Relaxed surfaces of Sn8TcGe23Te32 (Cm)

Miller indices refer to the conventional cell with roughly a = 17.6 Å, b = 17.0 Å, c = 12.2 Å, beta = 87.0°. A slab's termination, or an adsorbate's site, needn't be the most stable one. Unless it was free, the lattice is the bulk crystal's, which may come from another functional.

A (001) slab (46 Ge, 16 Sn, 2 Tc and 64 Te atoms), relaxed in r2SCAN+rVV10 with the first 32 atoms held:
128
Lattice="16.9902 0 0 0 17.6034 0 0 0 26.8216" pbc="T T F"
Ge 0 3.954 13.334
Ge 4.294 8.293 13.338
Ge 12.697 8.293 13.338
Ge 8.495 12.755 13.334
Ge 4.201 17.095 13.338
Ge 12.789 17.095 13.338
Sn 4.231 3.797 13.443
Sn 12.759 3.797 13.443
Sn 0 8.211 13.439
Sn 4.264 12.598 13.443
Sn 12.726 12.598 13.443
Sn 8.495 17.013 13.439
Te 6.418 1.555 13.549
Te 10.572 1.555 13.549
Tc 8.495 3.72 13.528
Sn 8.495 8.146 13.452
Te 2.077 10.357 13.549
Te 14.913 10.357 13.549
Tc 0 12.521 13.528
Sn 0 16.948 13.452
Te 2.162 1.426 13.574
Te 14.828 1.426 13.574
Te 6.426 5.814 13.591
Te 10.564 5.814 13.591
Te 2.079 5.859 13.573
Te 14.912 5.859 13.573
Te 6.333 10.228 13.574
Te 10.657 10.228 13.574
Te 2.069 14.616 13.591
Te 14.922 14.616 13.591
Te 6.416 14.661 13.573
Te 10.574 14.661 13.573
Sn 4.263 4.017 7.317
Sn 12.727 4.017 7.317
Te 6.364 6.04 7.323
Te 10.626 6.04 7.323
Sn 8.495 8.291 7.313
Sn 0 8.425 7.325
Sn 4.252 12.734 7.326
Sn 12.738 12.734 7.326
Sn 0 17.144 7.266
Sn 8.495 17.199 7.344
Te 2.194 1.564 7.356
Te 14.796 1.564 7.356
Te 2.056 5.971 7.361
Te 14.934 5.971 7.361
Te 6.333 10.335 7.353
Te 10.657 10.335 7.353
Te 2.169 10.39 7.413
Te 14.821 10.39 7.413
Te 2.047 14.714 7.435
Te 14.943 14.714 7.435
Te 6.417 14.778 7.382
Te 10.573 14.778 7.382
Te 6.373 1.632 7.493
Te 10.617 1.632 7.493
Ge 0 4.111 7.51
Ge 4.392 8.338 7.524
Ge 12.598 8.338 7.524
Ge 8.495 12.95 7.519
Ge 4.325 17.384 7.555
Ge 12.665 17.384 7.555
Ge 0 12.781 7.689
Ge 6.389 6.17 10.024
Ge 10.601 6.17 10.024
Ge 2.12 1.841 10.098
Ge 14.87 1.841 10.098
Ge 2.147 6.25 10.115
Ge 14.844 6.25 10.115
Ge 2.143 10.603 10.129
Ge 6.4 10.602 10.09
Ge 10.59 10.602 10.09
Ge 14.847 10.603 10.129
Ge 2.115 15.023 10.136
Ge 6.344 15.041 10.141
Ge 10.646 15.041 10.141
Ge 14.875 15.023 10.136
Ge 6.435 1.892 10.242
Ge 10.556 1.892 10.242
Te 0 3.724 10.232
Te 8.495 12.514 10.239
Te 0 16.942 10.206
Te 4.251 3.733 10.265
Te 12.739 3.733 10.265
Te 0 8.12 10.259
Te 4.257 8.117 10.261
Te 8.495 8.087 10.252
Te 12.734 8.117 10.261
Te 4.274 12.505 10.272
Te 12.716 12.505 10.272
Te 4.243 16.928 10.284
Te 8.495 16.908 10.28
Te 12.747 16.928 10.284
Te 0 12.52 10.499
Te 8.495 3.742 10.614
Te 0 3.597 16.208
Te 4.199 8.027 16.218
Te 12.791 8.027 16.218
Te 8.495 12.374 16.219
Ge 2.135 1.79 16.284
Ge 6.376 1.822 16.281
Ge 10.614 1.822 16.281
Ge 14.855 1.79 16.284
Te 8.495 3.635 16.341
Ge 2.105 6.171 16.291
Ge 6.314 6.191 16.271
Ge 10.676 6.191 16.271
Ge 14.885 6.171 16.291
Ge 2.265 10.472 16.277
Ge 6.496 10.495 16.262
Ge 10.494 10.495 16.262
Ge 14.725 10.472 16.277
Te 0 12.215 16.303
Ge 2.465 14.764 16.267
Ge 14.525 14.764 16.267
Ge 6.423 14.981 16.299
Ge 10.568 14.981 16.299
Te 4.293 16.769 16.282
Te 12.697 16.769 16.282
Te 0 16.999 16.425
Te 4.281 3.636 16.508
Te 12.709 3.636 16.508
Te 0 7.991 16.487
Te 8.495 8.069 16.527
Te 4.224 12.424 16.538
Te 12.766 12.424 16.538
Te 8.495 16.812 16.5
Ge 0 14.644 17.641

A (001) slab (46 Ge, 16 Sn, 2 Tc and 64 Te atoms), relaxed in r2SCAN+rVV10 with the first 64 atoms held:
128
Lattice="16.9902 0 0 0 17.6034 0 0 0 23.84" pbc="T T F"
Ge 2.127 1.897 10.283
Ge 6.376 1.907 10.259
Ge 10.614 1.907 10.259
Ge 14.864 1.897 10.283
Ge 2.126 6.297 10.281
Ge 6.381 6.289 10.308
Ge 10.609 6.289 10.308
Ge 14.865 6.297 10.281
Ge 2.119 10.708 10.259
Ge 6.369 10.698 10.283
Ge 10.622 10.698 10.283
Ge 14.871 10.708 10.259
Ge 2.114 15.09 10.308
Ge 6.369 15.099 10.281
Ge 10.621 15.099 10.281
Ge 14.876 15.09 10.308
Te 0 3.783 10.499
Te 4.247 3.762 10.458
Te 8.495 3.772 10.526
Te 12.743 3.762 10.458
Te 0 8.159 10.461
Te 4.257 8.172 10.514
Te 8.495 8.159 10.475
Te 12.733 8.172 10.514
Te 0 12.574 10.526
Te 4.248 12.563 10.458
Te 8.495 12.585 10.499
Te 12.742 12.563 10.458
Te 0 16.961 10.475
Te 4.238 16.974 10.514
Te 8.495 16.961 10.461
Te 12.753 16.974 10.514
Ge 0 3.954 13.334
Ge 4.294 8.293 13.338
Ge 12.697 8.293 13.338
Ge 8.495 12.755 13.334
Ge 4.201 17.095 13.338
Ge 12.789 17.095 13.338
Sn 4.231 3.797 13.443
Sn 12.759 3.797 13.443
Sn 0 8.211 13.439
Sn 4.264 12.598 13.443
Sn 12.726 12.598 13.443
Sn 8.495 17.013 13.439
Te 6.418 1.555 13.549
Te 10.572 1.555 13.549
Tc 8.495 3.72 13.528
Sn 8.495 8.146 13.452
Te 2.077 10.357 13.549
Te 14.913 10.357 13.549
Tc 0 12.521 13.528
Sn 0 16.948 13.452
Te 2.162 1.426 13.574
Te 14.828 1.426 13.574
Te 6.426 5.814 13.591
Te 10.564 5.814 13.591
Te 2.079 5.859 13.573
Te 14.912 5.859 13.573
Te 6.333 10.228 13.574
Te 10.657 10.228 13.574
Te 2.069 14.616 13.591
Te 14.922 14.616 13.591
Te 6.416 14.661 13.573
Te 10.574 14.661 13.573
Te 2.177 1.581 7.488
Te 6.316 1.59 7.496
Te 10.675 1.59 7.496
Te 14.813 1.581 7.488
Sn 4.242 4 7.483
Sn 12.748 4 7.483
Te 2.067 5.99 7.483
Te 6.43 5.98 7.51
Te 10.56 5.98 7.51
Te 14.923 5.99 7.483
Sn 0 8.395 7.494
Sn 8.495 8.387 7.497
Te 2.18 10.392 7.496
Te 6.318 10.383 7.488
Te 10.672 10.383 7.488
Te 14.811 10.392 7.496
Sn 4.253 12.802 7.483
Sn 12.737 12.802 7.483
Te 2.065 14.782 7.51
Te 6.428 14.792 7.483
Te 10.563 14.792 7.483
Te 14.925 14.782 7.51
Sn 0 17.189 7.497
Sn 8.495 17.197 7.494
Ge 8.495 4.144 7.702
Ge 0 4.163 7.712
Ge 4.261 8.553 7.729
Ge 12.729 8.553 7.729
Ge 0 12.945 7.702
Ge 8.495 12.964 7.712
Ge 4.234 17.355 7.729
Ge 12.756 17.355 7.729
Ge 2.099 1.785 16.312
Ge 6.349 1.808 16.297
Ge 10.641 1.808 16.297
Ge 14.891 1.785 16.312
Te 0 3.593 16.26
Te 8.495 3.629 16.334
Ge 2.124 6.21 16.319
Ge 6.344 6.211 16.319
Ge 10.647 6.211 16.319
Ge 14.866 6.21 16.319
Te 4.222 8.024 16.269
Te 12.769 8.024 16.269
Ge 2.146 10.61 16.297
Ge 6.396 10.587 16.312
Ge 10.594 10.587 16.312
Ge 14.844 10.61 16.297
Te 0 12.431 16.334
Te 8.495 12.395 16.26
Ge 2.151 15.013 16.319
Ge 6.371 15.012 16.319
Ge 10.62 15.012 16.319
Ge 14.839 15.013 16.319
Te 4.274 16.825 16.269
Te 12.717 16.825 16.269
Te 4.232 3.589 16.513
Te 12.758 3.589 16.513
Te 0 8.006 16.501
Te 8.495 7.996 16.518
Te 4.263 12.391 16.513
Te 12.727 12.391 16.513
Te 0 16.798 16.518
Te 8.495 16.808 16.501

A (110) slab (46 Ge, 16 Sn, 2 Tc and 64 Te atoms), relaxed in r2SCAN+rVV10 with the first 64 atoms held:
128
Lattice="17.0001 0 0 0.0199 17.6131 0 0 0 23.857" pbc="T T F"
Te 2.093 2.649 10.285
Te 6.41 2.659 10.274
Te 10.588 2.655 10.27
Te 10.679 7.046 10.276
Te 2.155 7.051 10.269
Te 6.342 7.055 10.273
Te 14.849 7.053 10.278
Te 2.098 11.462 10.27
Te 10.603 11.455 10.285
Te 14.92 11.466 10.274
Te 2.189 15.853 10.276
Te 6.359 15.86 10.278
Te 10.665 15.857 10.269
Te 14.853 15.861 10.273
Sn 0.005 0.291 10.387
Sn 8.493 0.307 10.392
Te 14.907 2.619 10.408
Sn 4.249 4.712 10.392
Sn 12.755 4.693 10.408
Sn 8.515 9.098 10.387
Sn 17.003 9.113 10.392
Te 6.417 11.426 10.408
Sn 4.265 13.499 10.408
Sn 12.759 13.519 10.392
Ge 4.255 0.138 10.504
Ge 12.731 0.129 10.509
Ge 16.994 4.514 10.544
Ge 8.498 4.552 10.501
Ge 4.241 8.936 10.509
Ge 12.765 8.944 10.504
Ge 8.504 13.321 10.544
Ge 17.008 13.358 10.501
Te 4.265 0.307 13.349
Te 12.764 0.341 13.337
Te 8.505 4.74 13.343
Te 4.274 9.147 13.337
Te 12.775 9.114 13.349
Te 0.015 13.547 13.343
Te 8.487 0.33 13.375
Te 16.987 0.376 13.371
Tc 14.898 2.45 13.403
Te 12.831 4.625 13.395
Te 16.958 4.629 13.372
Te 4.27 4.774 13.373
Te 16.997 9.136 13.375
Te 8.497 9.182 13.371
Tc 6.408 11.257 13.403
Te 4.341 13.432 13.395
Te 8.468 13.435 13.372
Te 12.78 13.581 13.373
Ge 10.576 6.652 13.549
Ge 2.086 15.459 13.549
Ge 2.14 2.176 13.562
Ge 6.376 2.201 13.563
Ge 10.613 2.176 13.556
Ge 14.888 6.549 13.574
Ge 6.387 6.63 13.556
Ge 2.232 6.704 13.558
Ge 2.123 10.982 13.556
Ge 10.65 10.982 13.562
Ge 14.886 11.008 13.563
Ge 6.398 15.355 13.574
Ge 14.897 15.436 13.556
Ge 10.742 15.511 13.558
Te 8.493 0.516 7.332
Te 4.249 4.915 7.329
Te 17.003 9.323 7.332
Te 12.759 13.721 7.329
Te 16.983 0.524 7.35
Te 12.762 4.9 7.378
Te 8.493 9.331 7.35
Te 4.272 13.707 7.378
Ge 2.151 2.307 7.542
Ge 6.357 2.306 7.529
Ge 10.627 2.306 7.528
Ge 2.116 6.701 7.531
Ge 6.388 6.706 7.527
Ge 10.61 6.7 7.533
Ge 14.899 6.706 7.548
Ge 2.137 11.112 7.528
Ge 10.661 11.113 7.542
Ge 14.867 11.113 7.529
Ge 2.12 15.507 7.533
Ge 6.408 15.513 7.548
Ge 10.626 15.508 7.531
Ge 14.898 15.512 7.527
Te 4.252 0.499 7.576
Te 12.751 0.506 7.576
Ge 14.849 2.3 7.575
Te 8.503 4.903 7.567
Te 16.997 4.885 7.647
Te 4.261 9.313 7.576
Te 12.762 9.306 7.576
Ge 6.359 11.107 7.575
Te 8.507 13.691 7.647
Te 17.013 13.71 7.567
Ge 8.501 4.34 16.125
Ge 16.998 4.298 16.138
Ge 12.76 8.719 16.128
Ge 4.286 8.77 16.119
Ge 8.508 13.104 16.138
Ge 17.012 13.147 16.125
Ge 4.27 17.526 16.128
Ge 12.796 17.576 16.119
Te 14.919 2.473 16.248
Te 6.429 11.28 16.248
Sn 8.498 0.092 16.348
Sn 16.988 0.12 16.329
Te 6.43 2.514 16.349
Sn 4.253 4.512 16.345
Te 2.199 6.928 16.345
Te 10.688 6.899 16.339
Sn 8.498 8.926 16.329
Sn 17.008 8.899 16.348
Te 14.94 11.321 16.349
Sn 12.763 13.319 16.345
Te 2.198 15.705 16.339
Te 10.709 15.734 16.345
Te 2.096 2.496 16.365
Te 10.563 2.501 16.356
Sn 12.747 4.488 16.358
Te 6.334 6.919 16.356
Te 14.837 6.891 16.355
Te 2.073 11.307 16.356
Te 10.606 11.302 16.365
Sn 4.257 13.294 16.358
Te 6.347 15.697 16.355
Te 14.844 15.725 16.356

A (201) slab (46 Ge, 16 Sn, 2 Tc and 64 Te atoms), relaxed in r2SCAN+rVV10 with the first 48 atoms held:
128
Lattice="16.9902 0 0 -8.4951 14.7254 0 0 0 29.0874" pbc="T T F"
Te 6.418 1.309 12.81
Te 10.572 1.309 12.81
Te 8.495 4.875 12.826
Te 2.162 1.258 12.931
Te 14.828 1.258 12.931
Te 0 4.927 12.912
Te 4.253 4.892 12.903
Te 12.738 4.892 12.903
Te -2.092 8.63 12.918
Te 2.092 8.63 12.918
Te 6.412 8.651 12.946
Te 10.578 8.651 12.946
Te 0 12.246 12.916
Te -4.257 12.298 12.934
Te 4.257 12.298 12.934
Te 8.495 12.258 12.924
Ge 6.388 3.701 14.307
Ge 10.602 3.701 14.307
Ge -2.126 3.694 14.355
Ge 2.126 3.694 14.355
Ge 0 7.38 14.355
Ge 8.495 7.5 14.445
Ge -6.381 11.077 14.384
Ge -2.126 11.06 14.363
Ge 2.126 11.06 14.363
Ge 6.381 11.077 14.384
Ge -4.294 14.71 14.407
Ge 4.294 14.71 14.407
Sn 8.495 0.023 14.531
Sn -4.248 7.38 14.556
Sn 4.248 7.38 14.556
Sn -8.495 14.723 14.593
Te 8.495 2.441 16.563
Te 0 2.456 16.559
Te 4.255 2.492 16.562
Te 12.735 2.492 16.562
Te -2.155 6.182 16.577
Te 2.155 6.182 16.577
Te 6.336 6.166 16.567
Te 10.655 6.166 16.567
Te -4.247 9.796 16.568
Te 0 9.841 16.572
Te 4.247 9.796 16.568
Te 8.495 9.858 16.597
Te -6.426 13.54 16.607
Te 6.426 13.54 16.607
Te -2.079 13.551 16.559
Te 2.079 13.551 16.559
Sn -0.012 4.928 7.615
Sn 4.249 12.301 7.625
Sn 8.502 4.851 7.682
Te 12.733 0 9.239
Te -2.105 3.714 9.238
Te -6.251 11.13 9.204
Te -2.24 11.142 9.199
Te -4.242 14.597 9.193
Te 0.025 0.009 9.277
Te 2.087 3.736 9.251
Te 0.009 7.343 9.257
Te 8.488 7.338 9.257
Te -4.244 7.429 9.278
Te 4.241 7.409 9.33
Te 2.159 11.084 9.261
Te 6.328 11.081 9.269
Te 8.466 0.068 9.369
Te 10.595 3.744 9.353
Te 6.396 3.774 9.358
Ge 0.004 2.415 10.682
Ge -2.182 6.195 10.686
Ge 2.164 6.181 10.743
Ge 10.686 6.221 10.709
Ge -4.241 9.9 10.671
Ge -6.322 13.492 10.666
Ge -2.155 13.498 10.671
Ge 2.042 13.555 10.695
Ge 6.425 13.553 10.687
Ge 6.318 6.217 10.764
Ge 4.232 9.813 10.752
Sn 4.23 2.232 10.863
Tc 8.483 2.483 10.904
Sn 8.692 9.937 10.87
Sn -0.2 9.951 10.865
Sn 12.765 2.456 11.026
Ge 10.59 1.246 17.949
Ge 14.864 1.269 17.93
Ge 6.378 1.246 17.973
Ge 2.15 1.267 17.957
Ge 4.241 4.934 17.993
Ge 12.748 4.959 17.954
Ge -2.133 8.622 17.977
Ge 2.122 8.617 17.991
Ge 6.374 8.589 17.97
Ge 10.627 8.596 17.952
Ge -0.011 12.302 17.967
Tc 8.505 12.295 18.206
Sn 0.087 4.986 18.336
Sn 8.406 4.975 18.335
Sn 4.236 12.212 18.292
Sn -4.236 12.31 18.39
Te -4.255 7.415 20.143
Te 10.488 11.102 20.121
Te -8.486 14.718 20.057
Te 8.484 0.004 20.151
Te 12.752 0.057 20.215
Te 10.641 3.699 20.233
Te 14.849 3.707 20.23
Te 4.254 7.398 20.199
Te 6.498 11.161 20.17
Te 4.232 0.075 20.27
Te 2.113 3.674 20.33
Te 6.379 3.662 20.327
Te -0.042 7.417 20.315
Te 8.535 7.41 20.313
Te -2.129 11.03 20.286
Te 2.136 11.079 20.325
Ge -4.314 9.911 21.51
Ge -6.358 13.495 21.504
Ge 6.421 13.531 21.546
Ge 0.005 2.479 21.58
Ge 8.49 2.458 21.598
Ge 2.062 6.147 21.609
Ge 6.431 6.135 21.608
Ge -2.131 6.193 21.596
Ge 10.625 6.185 21.597
Ge 4.313 9.916 21.553
Ge -2.191 13.496 21.562
Ge 2.125 13.523 21.594
Sn 12.747 2.481 21.918
